Relaxed structures: P21/m ZrSe3(101) on P21/c Ba2Bi2O5(100)

2 cells of ZrSe3(101) on 2 of Ba2Bi2O5(100), with [010] along [010]; the film is strained by +5.0% and +0.3% in the plane and −1.9% along its normal. The learned potential PET-MAD placed the film on the substrate, for up to three pairs of terminations. DFT then relaxed up to 6 Å on each side of the interface, with the rest of the substrate held and the rest of the film rigid, and the same atoms of each slab alone.

The interface (24 Ba, 24 Bi, 60 O, 60 Se and 20 Zr atoms), relaxed in r2SCAN+rVV10:
188
Lattice="0 7.5427 0 -12.1399 0 0 0 0 57.6" pbc="T T F"
O -10.332 7.07 6.958
O -4.262 7.07 6.958
Bi -8.308 6.726 7.361
Bi -2.238 6.726 7.361
Bi -11.151 4.938 7.516
Bi -5.081 4.938 7.516
O -9.306 5.28 8.632
O -3.236 5.28 8.632
O -8.246 0.671 8.778
O -2.176 0.671 8.778
O -11.268 3.204 8.794
O -5.198 3.204 8.794
O -6.39 5.82 8.877
O -0.32 5.82 8.877
Ba -11.042 0.698 9.15
Ba -4.972 0.698 9.15
Ba -7.887 3.173 9.286
Ba -1.817 3.173 9.286
Ba -10.938 4.371 11.138
Ba -4.868 4.371 11.138
Ba -7.893 6.971 11.1
Ba -1.823 6.971 11.1
O -6.407 1.787 11.515
O -0.337 1.787 11.515
O -10.719 6.911 11.507
O -4.649 6.911 11.507
O -9.425 2.033 11.554
O -3.355 2.033 11.554
O -7.741 4.449 11.561
O -1.671 4.449 11.561
Bi -10.626 0.923 12.869
Bi -4.556 0.923 12.869
Bi -7.591 2.849 12.869
Bi -1.521 2.849 12.869
O -8.772 0 13.786
O -2.702 0 13.786
O -11.807 3.771 13.786
O -5.737 3.771 13.786
Bi -9.954 4.694 14.703
Bi -3.883 4.694 14.703
Bi -6.918 6.62 14.703
Bi -0.848 6.62 14.703
O -6.802 0.665 16.025
O -0.732 0.665 16.025
O -9.837 3.107 16.025
O -3.767 3.107 16.025
O -8.121 5.541 16.044
O -2.051 5.541 16.044
O -11.156 5.773 16.044
O -5.086 5.773 16.044
Ba -9.644 0.582 16.43
Ba -3.574 0.582 16.43
Ba -6.609 3.19 16.43
Ba -0.539 3.19 16.43
Ba -9.585 4.353 18.356
Ba -3.514 4.353 18.356
Ba -6.55 6.961 18.356
Ba -0.48 6.961 18.356
O -11.107 1.77 18.742
O -5.037 1.77 18.742
O -8.072 2.001 18.742
O -2.002 2.001 18.742
O -6.356 4.436 18.761
O -0.286 4.436 18.761
O -9.391 6.878 18.761
O -3.321 6.878 18.761
Bi -9.275 0.923 20.083
Bi -3.205 0.923 20.083
Bi -6.24 2.849 20.083
Bi -0.17 2.849 20.083
O -7.421 0 21
O -1.351 0 21
O -10.456 3.771 21
O -4.386 3.771 21
Bi -8.602 4.694 21.917
Bi -2.532 4.694 21.917
Bi -11.637 6.62 21.917
Bi -5.567 6.62 21.917
O -5.398 0.674 23.227
O -8.494 3.123 23.249
O -6.766 5.549 23.232
O -9.816 5.787 23.233
O -3.737 5.79 23.233
O -11.532 0.655 23.251
O -2.431 3.151 23.301
O -0.701 5.563 23.269
Ba -8.324 0.575 23.646
Ba -2.222 0.598 23.594
Ba -11.348 3.199 23.628
Ba -5.281 3.214 23.635
Ba -8.183 4.497 25.547
Ba -5.206 7.046 25.534
Ba -11.423 6.897 25.55
Ba -2.22 4.369 25.724
O -10.999 4.397 25.903
O -5.161 4.526 25.942
O -7.831 6.952 25.897
O -9.873 1.378 26.044
O -0.76 1.91 26.042
O -6.65 1.998 25.962
O -2.141 6.923 25.97
O -3.784 1.944 26.199
Bi -2.14 0.987 27.302
Bi -8.091 1.064 27.272
Bi -10.854 2.884 27.328
Bi -5.208 3.062 27.358
O -8.75 3.174 27.643
O -3.355 4.226 28.268
Se -1.099 6.501 29.815
Se -10.363 0.786 29.857
Se -0.951 2.56 29.927
Se -10.394 4.728 29.86
Zr -2.827 4.408 30.082
Se -4.751 2.34 30.748
Se -4.603 6.347 30.977
Zr -2.603 0.734 31.29
Se -8.826 0.817 31.634
Se -8.808 4.593 31.586
Zr -10.856 2.751 31.734
Zr -10.91 6.472 31.81
Se -3.364 3.108 32.504
Se -0.358 0.851 32.889
Se -0.336 4.587 32.88
Se -3.655 6.76 33.119
Se -6.965 0.799 34.143
Se -6.964 4.571 34.14
Se -10.029 2.709 34.449
Se -10.03 6.489 34.461
Zr -11.684 0.832 35.581
Se -1.554 2.671 35.569
Zr -11.684 4.604 35.581
Se -1.554 6.443 35.569
Zr -7.603 2.697 36.049
Zr -7.603 6.468 36.049
Se -5.592 0.869 36.051
Se -5.592 4.64 36.051
Se -9.234 0.816 37.189
Se -9.234 4.587 37.189
Se -0.219 2.763 37.501
Se -0.219 6.535 37.501
Se -3.668 0.77 38.477
Se -3.668 4.542 38.477
Se -6.783 2.716 38.79
Se -6.783 6.488 38.79
Zr -8.415 0.832 39.93
Se -10.425 2.671 39.918
Zr -8.415 4.604 39.93
Se -10.425 6.443 39.918
Se -2.323 0.869 40.4
Zr -4.333 2.697 40.397
Se -2.323 4.64 40.4
Zr -4.333 6.468 40.397
Se -5.964 0.816 41.538
Se -5.964 4.587 41.538
Se -9.089 2.763 41.85
Se -9.089 6.535 41.85
Se -0.399 0.77 42.826
Se -0.399 4.542 42.826
Se -3.513 2.716 43.139
Se -3.513 6.488 43.139
Zr -5.145 0.832 44.278
Se -7.155 2.671 44.266
Zr -5.145 4.604 44.278
Se -7.155 6.443 44.266
Se -11.193 0.869 44.748
Zr -1.064 2.697 44.746
Se -11.193 4.64 44.748
Zr -1.064 6.468 44.746
Se -2.688 0.819 45.9
Se -2.688 4.59 45.9
Se -5.794 2.73 46.181
Se -5.794 6.502 46.181
Se -9.186 0.824 47.203
Se -9.186 4.595 47.203
Se -0.249 2.71 47.445
Se -0.249 6.481 47.445
Zr -1.795 0.825 48.698
Zr -1.795 4.596 48.698
Se -3.805 2.71 48.771
Se -3.805 6.481 48.771
Zr -10.125 2.711 48.997
Zr -10.125 6.482 48.997
Se -8.089 0.826 49.286
Se -8.089 4.597 49.286
Se -11.507 0.822 50.288
Se -11.507 4.594 50.288
Se -2.351 2.712 50.613
Se -2.351 6.484 50.613

The strained slab of P21/m ZrSe3(101) alone (60 Se and 20 Zr atoms), relaxed in r2SCAN+rVV10:
80
Lattice="0 7.5427 0 -12.1399 0 0 0 0 34.56" pbc="T T F"
Se -10.421 0.839 6.843
Se -10.421 4.61 6.843
Se -1.213 2.728 7.164
Se -1.213 6.499 7.164
Se -4.641 2.725 8.149
Se -4.641 6.496 8.149
Zr -2.609 0.841 8.461
Zr -2.609 4.613 8.461
Se -8.945 0.842 8.671
Se -8.945 4.613 8.671
Zr -10.953 2.726 8.759
Zr -10.953 6.497 8.759
Se -0.357 0.84 10.02
Se -0.357 4.611 10.02
Se -3.57 2.733 10.244
Se -3.57 6.504 10.244
Se -6.96 0.81 11.262
Se -6.96 4.582 11.262
Se -10.046 2.725 11.538
Se -10.046 6.496 11.538
Zr -11.675 0.844 12.702
Se -1.545 2.683 12.69
Zr -11.675 4.616 12.702
Se -1.545 6.455 12.69
Se -5.584 0.881 13.172
Zr -7.594 2.709 13.17
Se -5.584 4.653 13.172
Zr -7.594 6.481 13.17
Se -9.225 0.828 14.31
Se -9.225 4.599 14.31
Se -0.21 2.775 14.622
Se -0.21 6.547 14.622
Se -3.66 0.782 15.598
Se -3.66 4.554 15.598
Se -6.774 2.728 15.911
Se -6.774 6.5 15.911
Se -10.416 2.683 17.038
Se -10.416 6.455 17.038
Zr -8.406 0.844 17.051
Zr -8.406 4.616 17.051
Se -2.314 0.881 17.52
Zr -4.325 2.709 17.518
Se -2.314 4.653 17.52
Zr -4.325 6.481 17.518
Se -5.956 0.828 18.659
Se -5.956 4.599 18.659
Se -9.081 2.775 18.971
Se -9.081 6.547 18.971
Se -0.39 0.782 19.947
Se -0.39 4.554 19.947
Se -3.505 2.728 20.259
Se -3.505 6.5 20.259
Zr -5.136 0.844 21.399
Se -7.147 2.683 21.387
Zr -5.136 4.616 21.399
Se -7.147 6.455 21.387
Se -11.185 0.881 21.869
Zr -1.055 2.709 21.867
Se -11.185 4.653 21.869
Zr -1.055 6.481 21.867
Se -2.679 0.831 23.021
Se -2.679 4.603 23.021
Se -5.785 2.742 23.302
Se -5.785 6.514 23.302
Se -9.177 0.836 24.324
Se -9.177 4.607 24.324
Se -0.241 2.722 24.566
Se -0.241 6.493 24.566
Zr -1.786 0.837 25.819
Zr -1.786 4.609 25.819
Se -3.796 2.722 25.892
Se -3.796 6.493 25.892
Zr -10.116 2.723 26.117
Zr -10.116 6.495 26.117
Se -8.08 0.838 26.407
Se -8.08 4.609 26.407
Se -11.498 0.835 27.409
Se -11.498 4.606 27.409
Se -2.342 2.725 27.734
Se -2.342 6.496 27.734

The interface (24 Ba, 24 Bi, 60 O, 60 Se and 20 Zr atoms), relaxed in r2SCAN+rVV10:
188
Lattice="0 7.5427 0 -12.1399 0 0 0 0 60.48" pbc="T T F"
O -10.332 7.07 6.668
O -4.262 7.07 6.668
Bi -8.308 6.726 7.071
Bi -2.238 6.726 7.071
Bi -11.151 4.938 7.225
Bi -5.081 4.938 7.225
O -9.306 5.28 8.342
O -3.236 5.28 8.342
O -8.246 0.671 8.487
O -2.176 0.671 8.487
O -11.268 3.204 8.504
O -5.198 3.204 8.504
O -6.39 5.82 8.587
O -0.32 5.82 8.587
Ba -11.042 0.698 8.86
Ba -4.972 0.698 8.86
Ba -7.887 3.173 8.996
Ba -1.817 3.173 8.996
Ba -10.938 4.371 10.848
Ba -4.868 4.371 10.848
Ba -7.893 6.971 10.81
Ba -1.823 6.971 10.81
O -6.407 1.787 11.225
O -0.337 1.787 11.225
O -10.719 6.911 11.216
O -4.649 6.911 11.216
O -9.425 2.033 11.264
O -3.355 2.033 11.264
O -7.741 4.449 11.271
O -1.671 4.449 11.271
Bi -10.626 0.923 12.579
Bi -4.556 0.923 12.579
Bi -7.591 2.849 12.579
Bi -1.521 2.849 12.579
O -8.772 0 13.496
O -2.702 0 13.496
O -11.807 3.771 13.496
O -5.737 3.771 13.496
Bi -9.954 4.694 14.413
Bi -3.883 4.694 14.413
Bi -6.918 6.62 14.413
Bi -0.848 6.62 14.413
O -6.802 0.665 15.735
O -0.732 0.665 15.735
O -9.837 3.107 15.735
O -3.767 3.107 15.735
O -8.121 5.541 15.754
O -2.051 5.541 15.754
O -11.156 5.773 15.754
O -5.086 5.773 15.754
Ba -9.644 0.582 16.14
Ba -3.574 0.582 16.14
Ba -6.609 3.19 16.14
Ba -0.539 3.19 16.14
Ba -9.585 4.353 18.065
Ba -3.514 4.353 18.065
Ba -6.55 6.961 18.065
Ba -0.48 6.961 18.065
O -11.107 1.77 18.452
O -5.037 1.77 18.452
O -8.072 2.001 18.452
O -2.002 2.001 18.452
O -6.356 4.436 18.47
O -0.286 4.436 18.47
O -9.391 6.878 18.47
O -3.321 6.878 18.47
Bi -9.275 0.923 19.793
Bi -3.205 0.923 19.793
Bi -6.24 2.849 19.793
Bi -0.17 2.849 19.793
O -7.421 0 20.71
O -1.351 0 20.71
O -10.456 3.771 20.71
O -4.386 3.771 20.71
Bi -8.602 4.694 21.627
Bi -2.532 4.694 21.627
Bi -11.637 6.62 21.627
Bi -5.567 6.62 21.627
O -11.486 0.687 22.924
O -5.438 0.663 22.943
O -3.742 5.785 22.946
O -8.519 3.14 22.978
O -2.406 3.133 22.975
O -6.763 5.562 22.986
O -0.684 5.557 22.962
O -9.812 5.78 22.951
Ba -8.291 0.608 23.284
Ba -2.263 0.573 23.345
Ba -11.338 3.213 23.368
Ba -5.249 3.192 23.401
Ba -11.291 7.014 25.211
Ba -8.229 4.426 25.328
Ba -2.118 4.492 25.305
Ba -5.34 6.943 25.268
O -6.876 1.98 25.578
O -1.764 6.972 25.628
O -3.772 1.463 25.704
O -4.9 4.444 25.692
O -11.132 4.514 25.749
O -8.199 6.955 25.655
O -9.952 1.826 25.764
O -0.595 2.03 25.785
Bi -8.235 1.121 26.873
Bi -2.079 1.082 26.985
Bi -4.781 2.93 27.115
Bi -11.171 3.001 27.099
O -2.715 3.238 27.448
O -8.969 3.544 27.73
Se -7.411 3.771 28.788
Se -6.194 7.472 28.878
Se -5.011 3.79 30.371
Se -4.812 7.534 30.767
Zr -6.833 1.903 30.884
Zr -6.872 5.62 30.933
Se -8.545 0.003 31.73
Se -8.499 3.747 31.951
Se -3.01 3.725 33.088
Se -2.911 7.488 33.127
Se -5.981 1.873 33.486
Se -5.981 5.631 33.498
Se -9.634 5.647 34.548
Se -9.636 1.845 34.551
Zr -7.653 3.756 34.613
Zr -7.637 7.53 34.578
Zr -3.571 1.848 35.035
Se -1.571 3.731 34.964
Zr -3.567 5.608 35.039
Se -1.567 7.507 35.053
Se -5.197 3.719 36.188
Se -5.197 7.491 36.188
Se -8.322 1.895 36.5
Se -8.322 5.667 36.5
Se -11.771 3.674 37.476
Se -11.771 7.445 37.476
Se -2.746 1.849 37.789
Se -2.746 5.62 37.789
Se -6.388 1.804 38.916
Zr -4.378 3.736 38.929
Se -6.388 5.575 38.916
Zr -4.378 7.507 38.929
Se -10.426 0.001 39.398
Zr -0.297 1.829 39.396
Se -10.426 3.773 39.398
Zr -0.297 5.601 39.396
Se -1.928 3.719 40.537
Se -1.928 7.491 40.537
Se -5.053 1.895 40.849
Se -5.053 5.667 40.849
Se -8.502 3.674 41.825
Se -8.502 7.445 41.825
Se -11.617 1.849 42.137
Se -11.617 5.62 42.137
Se -3.119 1.804 43.265
Zr -1.108 3.736 43.277
Se -3.119 5.575 43.265
Zr -1.108 7.507 43.277
Se -7.157 0.001 43.747
Zr -9.167 1.829 43.745
Se -7.157 3.773 43.747
Zr -9.167 5.601 43.745
Se -10.798 3.719 44.885
Se -10.798 7.491 44.885
Se -1.783 1.895 45.197
Se -1.783 5.667 45.197
Se -5.233 3.674 46.173
Se -5.233 7.445 46.173
Se -8.347 1.849 46.486
Se -8.347 5.62 46.486
Zr -9.961 3.729 47.634
Zr -9.961 7.5 47.634
Se -11.975 1.842 47.716
Se -11.975 5.613 47.716
Zr -5.877 1.812 48.085
Se -3.883 3.708 48.092
Zr -5.877 5.583 48.085
Se -3.883 7.479 48.092
Se -7.535 3.706 49.191
Se -7.535 7.478 49.191
Se -10.534 1.843 49.563
Se -10.534 5.615 49.563
Se -4.996 1.819 50.81
Se -4.996 5.591 50.81
Zr -6.636 3.705 51.771
Zr -6.636 7.477 51.771
Se -8.611 1.827 52.188
Se -8.611 5.598 52.188
Se -6.894 1.815 53.798
Se -6.894 5.586 53.798

The strained slab of P21/m ZrSe3(101) alone (60 Se and 20 Zr atoms), relaxed in r2SCAN+rVV10:
80
Lattice="0 7.5427 0 -12.1399 0 0 0 0 38.4" pbc="T T F"
Se -6.654 3.735 6.739
Se -6.655 7.506 6.739
Se -4.921 3.739 8.328
Se -4.922 7.51 8.326
Zr -6.892 1.85 8.777
Zr -6.892 5.621 8.777
Se -8.53 3.738 9.742
Se -8.53 7.51 9.743
Se -2.998 3.714 10.976
Se -2.999 7.486 10.976
Se -5.961 1.851 11.342
Se -5.961 5.623 11.342
Se -9.624 1.847 12.428
Se -9.624 5.619 12.428
Zr -7.63 3.745 12.454
Zr -7.63 7.516 12.454
Se -1.541 3.724 12.819
Se -1.541 7.495 12.818
Zr -3.555 1.832 12.902
Zr -3.555 5.604 12.902
Se -5.17 3.709 14.051
Se -5.17 7.481 14.051
Se -8.295 1.885 14.363
Se -8.295 5.657 14.363
Se -11.744 3.664 15.339
Se -11.744 7.435 15.339
Se -2.719 1.838 15.652
Se -2.719 5.61 15.652
Se -6.361 1.793 16.78
Zr -4.351 3.726 16.792
Se -6.361 5.565 16.78
Zr -4.351 7.497 16.792
Zr -0.27 1.819 17.259
Se -10.399 3.763 17.262
Zr -0.27 5.59 17.259
Se -10.399 7.534 17.262
Se -1.9 3.709 18.4
Se -1.9 7.481 18.4
Se -5.026 1.885 18.712
Se -5.026 5.657 18.712
Se -8.475 3.664 19.688
Se -8.475 7.435 19.688
Se -11.59 1.838 20.001
Se -11.59 5.61 20.001
Se -3.091 1.793 21.128
Zr -1.081 3.726 21.14
Se -3.091 5.565 21.128
Zr -1.081 7.497 21.14
Zr -9.14 1.819 21.608
Se -7.13 3.763 21.61
Zr -9.14 5.59 21.608
Se -7.13 7.534 21.61
Se -10.771 3.709 22.748
Se -10.771 7.481 22.748
Se -1.756 1.885 23.06
Se -1.756 5.657 23.06
Se -5.206 3.664 24.036
Se -5.206 7.435 24.036
Se -8.32 1.838 24.349
Se -8.32 5.61 24.349
Zr -9.934 3.719 25.497
Zr -9.934 7.49 25.497
Se -11.948 1.832 25.579
Se -11.948 5.603 25.579
Zr -5.85 1.802 25.948
Zr -5.85 5.573 25.948
Se -3.856 3.698 25.955
Se -3.856 7.469 25.955
Se -7.508 3.696 27.054
Se -7.508 7.468 27.054
Se -10.507 1.833 27.426
Se -10.507 5.604 27.426
Se -4.969 1.809 28.674
Se -4.969 5.58 28.674
Zr -6.609 3.695 29.634
Zr -6.609 7.466 29.634
Se -8.584 1.816 30.051
Se -8.584 5.588 30.051
Se -6.867 1.804 31.662
Se -6.867 5.576 31.662
